Crystal record: SrCaAg2F8 (I422)

SrCaAg2F8 was derived from CaAgF4 (I4/mcm; itself a constructed crystal) by replacing 50% of the Ca by Sr in an ordered pattern.

Method
Structure relaxed by r2SCAN in the program VASP. Relaxed separately: PBEsol (VASP) and the machine-learned potential SevenNet-l3i5.

Computing times, on virtual CPUs of a shared AMD EPYC server
Method | k-points | One run
r2SCAN (VASP) | 8×8×8 | not given
r2SCAN (GPAW) | 8×8×8 | 8 min on 8 CPUs
PBEsol (VASP) | 8×8×8 | not given
SevenNet-l3i5 | n/a | under 1 s on 1 CPU
One run is the wall time to compute the 12-atom cell from scratch, at fixed geometry with those k-points, plus any analysis of its bands, orbitals and charges, which differs between methods.

The density of states is a broadened average over interpolated bands, and can be 20% or more from the value at the Fermi level itself. The k-mesh alone can make changes of about 3% in the density of states, so its trend here is hardly resolved.

Structure
The crystal is tetragonal (I422). Its primitive cell in POSCAR format:
SrCaAg2F8
1.0
-2.8254 2.8254 5.4738
2.8254 -2.8254 5.4738
2.8254 2.8254 -5.4738
F Sr Ca Ag
8 1 1 2
Direct
0.814 0.331 0.8802
0.169 0.686 0.1198
0.331 0.4508 0.517
0.686 0.5662 0.517
0.4508 0.9338 0.1198
0.5662 0.0492 0.8802
0.9338 0.814 0.483
0.0492 0.169 0.483
0.25 0.25 0
0.75 0.75 0
0.5 0 0.5
0 0.5 0.5

Properties
Method | Formation energy (eV/atom) | Volume per atom (Å³) | Bulk modulus (GPa) | Density of states within 0.4 eV of E_F (states/eV per atom)
r2SCAN | −2.766 | 14.57 | n/a | 0.45
PBEsol | −2.520 | 14.44 | n/a | 0.44
SevenNet-l3i5 | −2.581 | 15.22 | 61 | n/a

It has no band gap in r2SCAN, and the states at the Fermi level are mainly Ag d and F p.

Stability
At 0 K, SevenNet-l3i5 finds no imaginary vibration at the zone centre.